Relaxed point defects in TeSnBi2O8 (P-1)

Each is one defect in a periodic cell, named by the atoms that it adds and removes. Nearby atoms may have rearranged, and its site needn't be the most stable one. Unless it was free, the lattice is the bulk crystal's, which may come from another functional.

Te in place of one O atom (Bi10O39Sn5Te6, charge -1, atomic moments summing to 0.9 μB), loosely relaxed in r2SCAN:
60
Lattice="8.3224 -4.598 -0.0749 -5.9515 -5.166 5.4318 -1.5446 -8.6245 -5.2195" pbc="T T T"
Bi 5.811 -12.173 -4.008
O 4.413 -14.531 -3.589
O 2.889 -9.934 -3.123
O 6.041 -10.314 -2.904
O -0.211 -10.417 -2.713
Sn 7.516 -9.003 -2.721
Sn 2.866 -13.443 -2.619
O 4.379 -12.173 -2.321
O -2.14 -12.102 -2.347
O 2.497 -7.419 -2.33
Sn 1.264 -9.018 -2.199
O 6.018 -7.852 -1.726
O 1.385 -12.399 -1.552
O -0.406 -7.957 -1.522
Bi 4.431 -10.252 -1.366
Bi -0.319 -14.792 -1.275
Bi -1.954 -10.237 -1.324
Bi 2.627 -5.559 -1.281
O -0.124 -5.276 -0.877
O 6.337 -5.215 -0.904
O -2.866 -14.322 -0.84
O 3.55 -14.209 -0.835
O 1.746 -9.794 -0.451
O 2.052 -2.489 -0.358
O 1.206 -15.794 -0.096
O -2.377 -6.806 -0.06
O 4.071 -6.76 -0.136
Te -5.163 -11.255 0.009
O -0.564 -11.326 -0.011
Te 5.982 -6.906 -0.031
Te -0.471 -6.909 0.089
O -1.44 -16.17 0.198
Te 1.337 -11.573 0.176
O -3.199 -11.446 0.208
O 1.449 -7.018 0.213
O -0.434 -2.426 0.167
O 3.25 -11.669 0.278
Te -5.552 -13.681 0.807
O 5.64 -8.587 0.806
O 3.793 -4.005 0.844
O 0.878 -13.236 0.973
O -0.835 -8.563 1.008
Bi 1.058 -3.6 1.335
Bi -1.886 -12.658 1.508
Bi -3.523 -8.134 1.481
Bi 2.964 -8.067 1.494
O -0.515 -5.894 1.722
O -5.177 -10.477 1.777
O 1.249 -10.692 1.903
O 2.916 -6.143 2.398
O -3.537 -6.225 2.501
O -1.733 -10.786 2.555
Sn -2.086 -4.823 2.688
Sn -0.236 -9.458 2.755
O -5.269 -8.265 2.922
O 1.257 -8.121 2.969
O -3.575 -3.53 3.428
O -1.778 -8.42 3.68
Bi -5.434 -6.375 3.79
Te -1.872 -7.431 5.354

Te in place of one Bi atom (Bi9O40Sn5Te6, charge +1), relaxed in r2SCAN:
60
Lattice="8.3224 -4.598 -0.0749 -5.9515 -5.166 5.4318 -1.5446 -8.6245 -5.2195" pbc="T T T"
Te 5.868 -11.9 -3.9
O 4.445 -14.536 -3.588
O 2.623 -9.935 -3.597
O 6.079 -10.278 -2.945
O -0.402 -10.291 -2.817
Sn 2.911 -13.528 -2.602
Sn 1.047 -8.908 -2.607
O 4.428 -12.1 -2.471
O 2.534 -7.564 -2.385
O -2.128 -12.162 -2.272
O 5.983 -7.955 -1.691
O 1.369 -12.505 -1.599
O -0.507 -7.908 -1.595
Bi 2.623 -5.674 -1.366
Bi -0.198 -14.825 -1.314
Bi -2.021 -10.239 -1.292
Bi 4.411 -10.212 -1.252
O 6.377 -5.286 -0.977
O 1.754 -9.856 -0.867
O -0.134 -5.258 -0.878
O 3.498 -14.441 -0.828
O -2.9 -14.479 -0.74
O -0.575 -11.345 -0.061
O -2.428 -6.75 -0.062
O 4.07 -6.769 -0.148
O 2.23 -2.153 -0.147
O 1.173 -15.98 0.032
Te 5.988 -6.91 -0.032
Te 4.125 -2.304 -0.026
Te 1.339 -11.499 0.058
Te -0.504 -6.9 0.057
O -0.42 -2.472 0.147
O 3.278 -11.646 0.157
Te -5.172 -11.502 0.175
O 1.413 -7.049 0.171
O -1.369 -16.258 0.349
O -3.257 -11.637 0.264
O 5.595 -8.559 0.891
O 3.795 -3.955 0.887
O 0.969 -13.144 0.989
O -0.898 -8.538 0.989
O -5.55 -13.149 1.08
Bi 2.852 -8.153 1.391
Bi 1.018 -3.554 1.374
Bi -1.809 -12.721 1.476
Bi -3.595 -8.126 1.512
O 1.34 -10.491 1.714
O -0.504 -5.895 1.718
O -5.182 -10.497 1.827
O 2.961 -6.251 2.406
O -1.714 -10.831 2.499
O -3.533 -6.228 2.517
Sn -0.226 -9.494 2.72
Sn -2.061 -4.881 2.731
Sn -6.69 -9.439 2.826
O -5.232 -8.092 3.048
O 1.241 -8.128 2.961
O -3.638 -3.869 3.732
O -1.75 -8.465 3.762
Bi -5.174 -6.195 4.087

Te in place of one Sn atom (Bi10O40Sn4Te6, charge +2), relaxed in r2SCAN:
60
Lattice="8.3224 -4.598 -0.0749 -5.9515 -5.166 5.4318 -1.5446 -8.6245 -5.2195" pbc="T T T"
O 0.462 -8.04 -4.259
Bi 5.898 -12.198 -3.935
O 4.429 -14.499 -3.59
O 2.465 -9.919 -3.548
O 6.1 -10.291 -2.909
O -0.33 -10.202 -2.815
Sn 2.879 -13.489 -2.579
Te 1.059 -8.91 -2.599
Sn -0.761 -4.33 -2.613
O 4.34 -12.125 -2.36
O 2.447 -7.616 -2.378
O -2.126 -12.115 -2.284
O 6.01 -7.918 -1.679
O 1.316 -12.471 -1.599
O -0.343 -7.9 -1.646
O -5.151 -12.526 -1.434
Bi 4.542 -10.219 -1.332
Bi 2.649 -5.633 -1.332
Bi -0.193 -14.871 -1.228
Bi -2.127 -10.263 -1.231
O 6.368 -5.254 -0.962
O 1.657 -9.778 -0.937
O -4.754 -9.849 -0.757
O -0.078 -5.246 -0.842
O -2.976 -14.446 -0.724
O 4.071 -6.776 -0.153
O 2.204 -2.171 -0.188
O -2.352 -6.781 -0.107
O 1.262 -15.992 0.003
O -0.608 -11.346 -0.045
Te 5.992 -6.896 -0.025
Te 1.317 -11.502 0.056
Te -0.444 -6.879 0.101
O 3.227 -11.589 0.161
Te -5.15 -11.481 0.182
O 1.458 -7.024 0.214
O -0.409 -2.418 0.179
O -1.482 -16.204 0.345
O -3.226 -11.636 0.283
O 5.617 -8.538 0.912
O 3.741 -3.947 0.869
O 0.919 -13.134 0.997
O -0.858 -8.538 0.962
Bi 2.902 -8.132 1.436
Bi 1.014 -3.56 1.359
Bi -1.707 -12.72 1.468
Bi -3.641 -8.112 1.466
O 1.317 -10.456 1.671
O -0.475 -5.868 1.747
O -5.149 -10.514 1.839
O 2.97 -6.239 2.446
O -1.709 -10.87 2.522
O -3.533 -6.226 2.478
Sn -0.234 -9.483 2.72
Sn -2.057 -4.878 2.736
O -5.259 -8.121 3.012
O 1.243 -8.134 2.98
O -1.814 -8.491 3.711
Bi -5.19 -6.229 4.022
Te -1.846 -7.48 5.356

Sn in place of one O atom (Bi10O39Sn6Te5, charge +2), loosely relaxed in r2SCAN:
60
Lattice="8.3224 -4.598 -0.0749 -5.9515 -5.166 5.4318 -1.5446 -8.6245 -5.2195" pbc="T T T"
Bi 6.051 -12.243 -3.992
O 4.479 -14.54 -3.572
O 2.252 -10.191 -3.597
O 6.264 -10.416 -2.886
O -0.464 -10.197 -2.88
Sn 2.89 -13.512 -2.609
Sn 0.994 -8.855 -2.565
Sn -0.769 -4.338 -2.533
O 4.363 -12.147 -2.381
Bi 4.125 -9.989 -2.359
O 2.556 -7.609 -2.424
O -1.998 -12.12 -2.144
O 1.343 -12.535 -1.554
O -0.534 -7.926 -1.57
O 6.03 -7.942 -1.631
Bi -0.215 -14.802 -1.269
Bi -1.966 -10.127 -1.306
Bi 2.651 -5.781 -1.245
O 6.388 -5.244 -0.964
O 1.876 -9.92 -0.905
O 3.502 -14.426 -0.823
O 0.1 -5.206 -0.849
O -2.997 -14.44 -0.577
O 2.221 -2.263 -0.305
O 1.237 -15.966 -0.067
O 4.133 -6.898 -0.091
Te 4.11 -2.4 -0.083
O -0.507 -11.199 -0.035
Te 6.045 -6.874 -0.023
Te -5.189 -11.519 0.103
Te 1.404 -11.512 0.087
Te -0.529 -6.846 0.133
O -0.358 -2.392 0.114
O -3.272 -11.537 0.249
Sn 5.058 -10.329 0.22
O 1.395 -7.153 0.184
O 3.296 -11.817 0.323
O -1.475 -16.157 0.487
O 3.774 -4.086 0.79
O -0.921 -8.554 1.012
O -5.56 -13.118 1.073
O 0.904 -13.102 1.07
O -2.428 -3.95 1.082
Bi -1.728 -12.556 1.332
Bi 1.056 -3.534 1.391
Bi -3.803 -8.689 1.467
Bi 2.799 -8.166 1.485
O 1.406 -10.454 1.73
O -5.162 -10.459 1.78
O -0.302 -5.845 1.903
O -3.312 -6.233 2.277
O 2.934 -6.231 2.415
O -1.712 -10.818 2.515
Sn -0.218 -9.482 2.701
Sn -1.891 -4.862 2.93
O -5.196 -8.184 3.009
O 1.243 -8.134 3.032
O -1.734 -8.447 3.685
O -3.579 -3.899 3.69
Bi -5.147 -6.284 3.98

Sn in place of one O atom (Bi10O39Sn6Te5, charge +4), loosely relaxed in r2SCAN:
60
Lattice="8.3224 -4.598 -0.0749 -5.9515 -5.166 5.4318 -1.5446 -8.6245 -5.2195" pbc="T T T"
Sn 1.246 -8.779 -4.342
Bi 5.919 -12.17 -3.898
O 2.686 -10.081 -3.705
O 6.009 -10.25 -2.913
O -0.076 -9.803 -2.938
Sn 2.841 -13.452 -2.664
O 2.19 -7.713 -2.579
Sn -0.776 -4.396 -2.556
O 4.328 -12.133 -2.401
O -2.143 -12.038 -2.307
O 6.013 -7.868 -1.733
O 1.328 -12.483 -1.598
O -0.78 -7.581 -1.568
Sn 0.834 -8.702 -1.451
Bi 2.596 -5.726 -1.463
Bi -0.215 -14.898 -1.343
Bi 4.434 -10.256 -1.341
Bi -2.306 -10.252 -1.193
O 6.317 -5.224 -0.992
O -4.713 -9.803 -0.84
O -0.124 -5.104 -0.691
O -3.135 -14.349 -0.641
O 1.958 -9.976 -0.571
O 4.026 -6.836 -0.248
O 2.279 -1.96 -0.179
O 1.246 -15.962 -0.065
Te 5.97 -6.866 -0.066
O -0.5 -11.305 -0.034
O 1.327 -7.223 0.016
O -1.383 -16.337 0.142
Te 1.404 -11.667 0.147
Te -5.179 -11.393 0.081
O -2.486 -6.604 0.128
O 3.279 -11.848 0.204
O -3.205 -11.583 0.248
Te -0.606 -6.724 0.183
O -0.418 -2.316 0.175
O 3.714 -4.044 0.716
O -0.797 -8.549 0.861
O 5.618 -8.504 0.87
O 0.87 -13.277 1.007
Bi 1.078 -3.296 1.427
Bi -1.488 -12.69 1.465
Bi 3.088 -8.127 1.474
Bi -3.564 -8.107 1.596
O 5.924 -5.849 1.584
O -5.194 -10.528 1.816
O 1.331 -10.714 1.862
O -0.468 -5.896 1.89
O 2.929 -6.195 2.337
O -1.704 -10.851 2.486
O -3.609 -6.164 2.498
Sn -0.205 -9.481 2.651
Sn -2.088 -4.828 2.709
O 1.302 -8.175 2.878
O -5.256 -8.195 3.062
O -1.801 -8.419 3.573
O -3.632 -3.732 3.584
Bi -5.465 -6.242 3.82
Te -1.72 -7.603 5.282

Sn in place of one O atom (Bi10O39Sn6Te5, charge +6), loosely relaxed in r2SCAN:
60
Lattice="8.3224 -4.598 -0.0749 -5.9515 -5.166 5.4318 -1.5446 -8.6245 -5.2195" pbc="T T T"
Bi 5.94 -12.083 -3.829
O 2.392 -10.024 -3.528
O 4.513 -14.517 -3.407
O -0.446 -10.179 -2.8
O 6.121 -10.154 -2.711
Sn 2.837 -13.56 -2.553
Sn 0.884 -8.717 -2.6
O 4.255 -12.155 -2.298
O 2.539 -7.643 -2.307
O -1.989 -12.107 -2.198
Bi 3.495 -10.281 -1.709
O 1.354 -12.354 -1.617
O -0.573 -7.828 -1.471
O 6.171 -7.82 -1.55
Bi -1.983 -10.185 -1.256
Bi 2.74 -5.68 -1.283
Bi -0.265 -14.883 -1.228
O 1.57 -9.822 -0.812
O 6.499 -5.134 -0.825
O -3.095 -14.48 -0.652
O 3.454 -14.416 -0.737
O -0.293 -5.275 -0.654
Sn -2.308 -5.048 -0.61
O 2.228 -2.254 -0.169
Te 4.125 -2.404 -0.053
O 1.214 -15.934 0.042
O -0.653 -11.352 0.018
O 4.183 -6.77 -0.03
Te -5.213 -11.575 0.115
Te 1.22 -11.51 0.148
Te 6.067 -6.708 0.118
O -3.31 -11.698 0.203
O 3.169 -11.572 0.202
Te -0.386 -7.061 0.301
O 1.484 -7.082 0.275
O -2.38 -6.801 0.29
O -0.351 -2.398 0.251
O -1.472 -16.143 0.431
O 0.898 -13.215 0.92
O 3.78 -4.037 0.888
O -5.636 -13.196 1.012
O -0.83 -8.732 1.011
Bi -3.829 -8.524 1.093
O -2.547 -3.955 1.068
Bi -1.86 -12.737 1.452
Bi 1.227 -3.512 1.531
Bi 2.88 -8.192 1.552
O -5.082 -10.566 1.813
O 1.302 -10.6 1.829
O -0.467 -6.003 1.94
O 2.952 -6.289 2.509
O -1.658 -10.944 2.613
Sn -6.582 -9.453 2.605
Sn -0.219 -9.541 2.792
O -5.102 -8.133 2.909
Sn -1.877 -4.781 2.915
O 1.246 -8.172 3.01
O -3.639 -3.945 3.623
O -1.769 -8.531 3.746
Bi -5.284 -6.352 4.175

Sn in place of one O atom (Bi10O39Sn6Te5, charge -2), loosely relaxed in r2SCAN:
60
Lattice="8.3224 -4.598 -0.0749 -5.9515 -5.166 5.4318 -1.5446 -8.6245 -5.2195" pbc="T T T"
Te 2.641 -10.938 -5.232
Bi 5.97 -12.094 -3.891
O 2.45 -10.007 -3.597
O 4.697 -14.395 -3.293
O -0.486 -10.276 -2.901
O 6.204 -10.286 -2.802
Sn 0.946 -8.914 -2.664
Sn 2.913 -13.477 -2.578
O 2.315 -7.457 -2.645
O 4.309 -12.034 -2.266
O -2.082 -12.147 -2.183
Bi 4.31 -9.244 -1.82
O 1.23 -12.535 -1.668
O -0.576 -7.984 -1.66
O 6.18 -7.955 -1.645
Bi -0.217 -14.808 -1.391
Bi -2.178 -10.111 -1.441
Bi 2.584 -5.935 -1.206
O 1.773 -9.903 -0.971
O 3.402 -14.449 -0.881
O 0.226 -5.251 -0.943
O -3.017 -14.412 -0.679
O 3.755 -7.571 -0.401
Sn -3.505 -6.863 -0.192
O 2.293 -2.324 -0.224
O 1.194 -15.946 -0.109
O -0.609 -11.171 -0.104
Te 1.255 -11.494 0.001
Te 6.074 -6.838 0.046
Te -5.234 -11.493 0.085
Te -0.51 -6.858 0.083
O -3.322 -11.453 0.212
O 1.337 -7.29 0.186
O -0.323 -2.44 0.172
O 2.995 -12.013 0.318
O -1.403 -16.078 0.37
O 3.991 -4.036 0.821
O -5.612 -13.177 0.953
O 0.714 -13.083 1.018
O -2.491 -4.005 1.032
Bi -1.782 -12.605 1.183
O -0.978 -8.58 1.169
Bi 1.023 -3.604 1.41
Bi 2.935 -8.314 1.492
O 1.364 -10.441 1.63
O -5.228 -10.506 1.728
O -0.276 -5.821 1.876
Bi -3.257 -8.651 1.974
O 3.016 -6.243 2.235
O -3.336 -6.391 2.389
O -1.556 -10.998 2.629
Sn -1.984 -4.921 2.747
Sn -0.111 -9.551 2.766
Sn -6.64 -9.477 2.782
O 1.245 -8.064 2.904
O -5.224 -8.116 3.029
O -3.593 -3.864 3.646
O -1.611 -8.439 3.764
Bi -5.122 -6.266 4.056
O 0.871 -10.281 4.386

Sn in place of one O atom (Bi10O39Sn6Te5, charge -4), loosely relaxed in r2SCAN:
60
Lattice="8.3224 -4.598 -0.0749 -5.9515 -5.166 5.4318 -1.5446 -8.6245 -5.2195" pbc="T T T"
Te 2.6 -10.849 -5.197
Sn -0.004 -9.067 -4.334
Bi 5.734 -12.105 -3.976
O 3.456 -9.416 -2.951
O -0.396 -10.475 -2.822
O 6.125 -10.385 -2.793
Sn 2.765 -13.546 -2.703
O 2.39 -7.018 -2.523
O 4.12 -12.089 -2.423
O -2.184 -12.177 -2.298
Sn 1.606 -8.799 -2.251
O 1.029 -12.691 -1.998
O 6.033 -7.819 -1.755
O -0.277 -7.976 -1.54
Bi -0.138 -14.811 -1.289
Bi -2.052 -10.207 -1.349
Bi 4.49 -10.256 -1.196
Bi 2.69 -5.393 -1.165
O 3.409 -14.418 -0.931
O -0.175 -5.257 -0.858
O 6.337 -5.191 -0.854
O -3.091 -14.247 -0.661
O 2.155 -9.434 -0.488
O 2.07 -2.079 -0.279
O 4.079 -6.869 -0.232
O -2.303 -7.033 -0.094
O 1.152 -15.887 0.017
O -0.687 -11.156 -0.032
Te 5.996 -6.923 -0.041
O -1.383 -16.191 0.103
Te 1.281 -11.528 0.076
Te -5.154 -11.447 0.116
Te -0.426 -6.936 0.058
O -3.154 -11.323 0.215
O -0.449 -2.44 0.15
O 3.36 -11.824 0.252
O 1.484 -6.883 0.271
O 3.753 -4.268 0.656
O -2.642 -4.015 0.883
O 0.768 -13.224 0.972
O -0.66 -8.563 1.025
Bi 2.966 -8.232 1.378
Bi 0.964 -3.757 1.429
Bi -1.805 -12.519 1.542
Bi -3.588 -8.287 1.477
O 5.921 -5.978 1.64
O -5.209 -10.285 1.725
O -0.542 -5.918 1.736
O 1.223 -10.652 1.884
O 2.985 -6.396 2.402
O -3.533 -6.311 2.406
Sn 1.551 -14.122 2.691
O -1.682 -10.653 2.672
Sn -2.12 -4.915 2.722
Sn -0.211 -9.366 2.827
O -5.27 -8.21 3.028
O 1.357 -8.188 2.985
O -3.692 -3.87 3.485
Bi -5.419 -6.214 3.648
O -1.776 -8.264 3.724

Sn in place of one O atom (Bi10O39Sn6Te5, charge +3, atomic moments summing to 0.8 μB), loosely relaxed in r2SCAN:
60
Lattice="8.3224 -4.598 -0.0749 -5.9515 -5.166 5.4318 -1.5446 -8.6245 -5.2195" pbc="T T T"
Bi 6.031 -12.237 -4.001
O 4.478 -14.564 -3.56
O 2.327 -10.117 -3.616
O 6.183 -10.37 -2.926
O -0.442 -10.198 -2.866
Sn 2.893 -13.524 -2.606
Sn 0.992 -8.832 -2.569
Sn -0.803 -4.341 -2.543
O 4.358 -12.159 -2.373
O 2.574 -7.608 -2.418
Bi 4.068 -10.032 -2.278
O -2.009 -12.121 -2.178
O 1.364 -12.512 -1.561
O -0.539 -7.887 -1.563
O 6.008 -7.942 -1.634
Bi -1.976 -10.149 -1.315
Bi 2.696 -5.758 -1.258
Bi -0.2 -14.806 -1.245
O 6.388 -5.24 -0.957
O 1.865 -9.897 -0.914
O 0.034 -5.23 -0.842
O -4.831 -9.814 -0.705
O -2.962 -14.444 -0.6
O 2.234 -2.233 -0.273
O 1.229 -15.973 -0.059
O 4.131 -6.873 -0.087
Te 4.127 -2.397 -0.102
O -0.517 -11.218 -0.04
Te 6.043 -6.876 -0.027
Te -5.197 -11.528 0.115
Te 1.398 -11.494 0.079
Te -0.44 -6.869 0.131
O -0.366 -2.422 0.115
O -3.272 -11.562 0.242
O 1.446 -7.15 0.181
O 3.324 -11.739 0.315
Sn -3.151 -5.837 0.346
O -1.469 -16.168 0.46
O 3.775 -4.056 0.809
O 0.94 -13.099 1.049
O -0.926 -8.531 0.989
O -5.571 -13.128 1.075
O -2.514 -3.969 1.074
Bi -1.729 -12.572 1.348
Bi -3.846 -8.733 1.431
Bi 1.076 -3.525 1.389
Bi 2.845 -8.163 1.51
O 1.395 -10.444 1.72
O -5.179 -10.491 1.799
O -0.356 -5.845 1.837
O -3.315 -6.237 2.327
O 2.945 -6.232 2.431
O -1.711 -10.808 2.495
Sn -0.213 -9.474 2.702
Sn -1.911 -4.842 2.944
O -5.199 -8.217 3.012
O 1.236 -8.115 3.008
O -1.745 -8.468 3.68
O -3.597 -3.883 3.691
Bi -5.147 -6.306 3.969

Sn in place of one O atom (Bi10O39Sn6Te5, charge +5, atomic moments summing to 0.8 μB), loosely relaxed in r2SCAN:
60
Lattice="8.3224 -4.598 -0.0749 -5.9515 -5.166 5.4318 -1.5446 -8.6245 -5.2195" pbc="T T T"
Sn 1.369 -8.823 -4.361
Bi 5.935 -12.178 -3.871
O 2.718 -10.184 -3.691
O 4.378 -14.442 -3.647
O -0.08 -9.756 -3.003
O 6.005 -10.232 -2.917
Sn 2.831 -13.435 -2.696
O 2.133 -7.739 -2.665
Sn -0.782 -4.381 -2.522
O 4.332 -12.138 -2.398
O -2.15 -12.037 -2.293
O 5.991 -7.876 -1.72
O 1.325 -12.484 -1.608
O -0.805 -7.548 -1.573
Sn 0.792 -8.691 -1.484
Bi 2.612 -5.679 -1.472
Bi -0.214 -14.914 -1.366
O -5.177 -12.484 -1.426
Bi 4.418 -10.261 -1.356
Bi -2.277 -10.279 -1.139
O 6.302 -5.233 -1.012
O -4.696 -9.747 -0.861
O -0.11 -5.083 -0.667
O -3.111 -14.362 -0.602
O 1.922 -9.96 -0.597
O 4.006 -6.844 -0.282
O 2.302 -1.956 -0.188
Te 5.951 -6.851 -0.056
O 1.259 -15.949 -0.03
O -0.512 -11.335 -0.023
O 1.336 -7.21 -0.023
O -1.363 -16.382 0.117
Te 1.407 -11.659 0.132
Te -5.186 -11.271 0.082
O -2.485 -6.555 0.149
O 3.28 -11.819 0.199
Te -0.609 -6.711 0.185
O -0.438 -2.319 0.166
O -3.265 -11.609 0.289
O 3.69 -4.104 0.663
O -0.78 -8.547 0.832
O 5.571 -8.455 0.936
O 0.886 -13.268 1.016
Bi 3.03 -8.142 1.39
Bi 1.058 -3.276 1.407
Bi -1.402 -12.722 1.526
Bi -3.559 -8.062 1.6
O 1.329 -10.713 1.847
O -5.199 -10.536 1.843
O -0.461 -5.901 1.904
O 2.984 -6.252 2.376
O -1.704 -10.853 2.467
O -3.612 -6.136 2.514
Sn -0.204 -9.485 2.63
Sn -2.08 -4.829 2.729
O 1.303 -8.183 2.857
O -5.252 -8.188 3.066
O -1.806 -8.425 3.545
Bi -5.483 -6.224 3.825
Te -1.696 -7.657 5.27

Sn in place of one O atom (Bi10O39Sn6Te5, charge -1, atomic moments summing to 0.8 μB), loosely relaxed in r2SCAN:
60
Lattice="8.3224 -4.598 -0.0749 -5.9515 -5.166 5.4318 -1.5446 -8.6245 -5.2195" pbc="T T T"
Te 2.63 -10.951 -5.238
Bi 5.956 -12.083 -3.866
O 2.469 -10.015 -3.598
O 4.711 -14.395 -3.275
O -0.488 -10.288 -2.893
O 6.157 -10.252 -2.822
Sn 0.945 -8.938 -2.668
O 2.324 -7.497 -2.638
Sn 2.945 -13.469 -2.549
O -2.08 -12.164 -2.188
O 4.363 -12.051 -2.186
Bi 4.26 -9.152 -1.878
O 6.165 -7.906 -1.676
O 1.292 -12.526 -1.644
O -0.572 -7.984 -1.644
Bi -0.201 -14.821 -1.384
Bi -2.182 -10.12 -1.437
Bi 2.52 -5.946 -1.222
O 1.815 -9.904 -0.954
O 0.126 -5.286 -0.917
O 3.417 -14.461 -0.848
O -3.028 -14.437 -0.705
O 3.756 -7.503 -0.408
Sn 4.856 -11.252 -0.243
O 2.283 -2.311 -0.204
O 1.191 -15.942 -0.093
O -0.547 -11.177 -0.121
Te 1.332 -11.506 0.016
Te 6.064 -6.829 0.045
Te -5.237 -11.511 0.097
Te -0.534 -6.905 0.089
O -3.323 -11.502 0.184
O 1.329 -7.279 0.185
O -0.329 -2.443 0.173
O -1.414 -16.115 0.327
O 3.103 -12.008 0.369
O 3.999 -4.042 0.831
O -5.631 -13.192 0.961
O 0.783 -13.092 1.01
O -2.523 -4.012 1.024
Bi -1.737 -12.561 1.126
O -0.963 -8.583 1.126
Bi 1.02 -3.61 1.406
Bi 2.949 -8.287 1.493
O 1.394 -10.465 1.653
O -5.21 -10.536 1.761
O -0.334 -5.853 1.827
Bi -3.298 -8.63 1.999
O -3.344 -6.398 2.3
O 3.033 -6.237 2.26
O -1.618 -10.935 2.565
Sn -1.998 -4.919 2.742
Sn -0.114 -9.554 2.751
Sn -6.655 -9.488 2.785
O 1.238 -8.066 2.891
O -5.19 -8.176 3.1
O -3.618 -3.888 3.649
O -1.681 -8.47 3.732
Bi -5.163 -6.27 4.075
O 0.859 -10.285 4.378

Sn in place of one Bi atom (Bi9O40Sn6Te5, charge +1), loosely relaxed in r2SCAN:
60
Lattice="8.3224 -4.598 -0.0749 -5.9515 -5.166 5.4318 -1.5446 -8.6245 -5.2195" pbc="T T T"
Te 2.632 -10.934 -5.254
O -0.09 -7.919 -4.214
Sn 6.096 -11.828 -3.96
O 4.493 -14.557 -3.582
O 2.599 -9.897 -3.61
O 6.146 -10.202 -2.864
O -0.444 -10.296 -2.803
Sn 2.958 -13.516 -2.625
Sn 1.003 -8.932 -2.568
O 4.606 -12.21 -2.494
O 2.44 -7.535 -2.442
O -2.132 -12.174 -2.269
O 5.986 -7.909 -1.672
O 1.403 -12.493 -1.613
O -0.55 -7.921 -1.569
Bi -0.272 -14.82 -1.393
Bi 4.473 -10.291 -1.351
Bi 2.613 -5.663 -1.373
Bi -2.045 -10.269 -1.268
O 6.406 -5.263 -0.954
O -0.093 -5.255 -0.851
O -2.903 -14.473 -0.757
O -4.786 -9.864 -0.786
O 1.72 -9.852 -0.849
O 4.076 -6.748 -0.16
O -0.584 -11.378 -0.057
O 2.26 -2.116 -0.123
O 1.154 -15.868 -0.047
Te 5.996 -6.901 -0.023
O -2.41 -6.708 -0.019
O 3.285 -11.667 0.14
Te 1.346 -11.511 0.06
Te -0.493 -6.898 0.072
O -0.407 -2.486 0.138
Te -5.236 -11.46 0.16
O 1.422 -7.062 0.16
O -1.361 -16.26 0.289
O -3.342 -11.738 0.29
O 5.582 -8.539 0.919
O 3.807 -3.941 0.898
O 0.98 -13.133 1.007
O -0.9 -8.534 1.003
Bi 2.877 -8.154 1.365
Bi 1.037 -3.549 1.364
Bi -1.816 -12.744 1.49
Bi -3.573 -8.117 1.493
O 1.345 -10.505 1.721
O -0.482 -5.9 1.738
O -5.205 -10.499 1.813
O 3.002 -6.258 2.398
O -1.724 -10.84 2.491
O -3.53 -6.23 2.506
Sn -0.222 -9.506 2.726
Sn -2.064 -4.885 2.73
Sn -6.687 -9.401 2.862
O 1.247 -8.134 2.927
O -5.18 -8.125 3.065
O -1.767 -8.482 3.751
O -3.676 -3.96 3.821
Bi -5.167 -6.219 4.067

Sn in place of one Te atom (Bi10O40Sn6Te4, charge -4), loosely relaxed in r2SCAN:
60
Lattice="8.3224 -4.598 -0.0749 -5.9515 -5.166 5.4318 -1.5446 -8.6245 -5.2195" pbc="T T T"
O 0.269 -8.077 -4.302
Bi 6.05 -12.178 -3.966
O 2.568 -9.961 -3.608
O 6.173 -10.406 -2.802
O -0.421 -10.302 -2.759
Sn 2.877 -13.494 -2.585
Sn 1.04 -8.901 -2.615
O 2.498 -7.497 -2.455
O 4.323 -12.108 -2.44
O -2.16 -12.161 -2.297
O 1.214 -12.516 -1.834
O 6.052 -7.853 -1.706
O -0.458 -7.882 -1.563
Bi 2.584 -5.665 -1.406
Bi 4.458 -10.268 -1.348
Bi -0.152 -14.766 -1.16
Bi -2.165 -10.276 -1.249
O 1.813 -9.72 -0.913
O 6.335 -5.204 -0.862
O 3.549 -14.314 -0.844
O -0.098 -5.222 -0.83
O -3 -14.425 -0.733
O 4.074 -6.796 -0.171
O 2.241 -2.211 -0.18
O -2.365 -6.764 -0.052
O 1.12 -16.002 -0.015
O -0.694 -11.268 -0.021
Te 5.995 -6.911 -0.027
Te 1.333 -11.469 0.06
Te -0.473 -6.882 0.078
O -3.179 -11.64 0.218
Sn -5.183 -11.503 0.159
O 3.471 -11.543 0.162
O 1.444 -6.998 0.21
O -0.412 -2.421 0.193
O -1.43 -16.19 0.31
O 5.639 -8.605 0.823
O 3.822 -3.992 0.808
O 0.722 -13.381 1.029
O -0.819 -8.53 1.003
Bi -1.754 -12.679 1.439
Bi -3.658 -8.2 1.429
Bi 2.862 -8.17 1.473
Bi 1.093 -3.545 1.457
O 5.935 -5.99 1.669
O -0.514 -5.885 1.737
O -5.099 -10.442 1.938
O 1.411 -10.358 1.92
O 2.978 -6.271 2.441
O -1.665 -10.817 2.542
O -3.487 -6.332 2.526
Sn -2.097 -4.892 2.705
Sn -6.715 -9.518 2.782
Sn -0.195 -9.442 2.777
O -5.305 -8.065 2.969
O 1.213 -8.017 2.979
O -3.688 -3.943 3.58
O -1.757 -8.431 3.715
Bi -5.141 -6.199 4.028
Te -1.789 -7.469 5.386
